Relaxed point defects in TaGeCo (F-43m)

Each is one defect in a periodic cell, named by the atoms that it adds and removes. Nearby atoms may have rearranged, and its site needn't be the most stable one. Unless it was free, the lattice is the bulk crystal's, which may come from another functional.

One interstitial H atom (Co4Ge4HTa4, net moment 0.1 μB), relaxed in r2SCAN with the lattice free:
13
Lattice="-0.0001 0.0004 -5.6366 5.7188 -0.0198 0.0001 5.7385 -5.738 -5.6361" pbc="T T T"
Ge 5.754 -5.725 -8.53
Ta 8.602 -5.737 -8.521
Co 4.313 -4.297 -7.119
H 7.175 -4.308 -5.904
Ta 2.889 -2.852 -5.732
Ge 5.687 -2.822 -5.711
Co 7.172 -4.307 -4.333
Co 4.303 -1.438 -4.287
Ge 2.872 -2.87 -2.894
Ta 5.742 -2.877 -2.885
Co 1.444 -1.429 -1.482
Ge 2.919 -0.055 -0.074
Ta 5.717 -0.024 -0.095
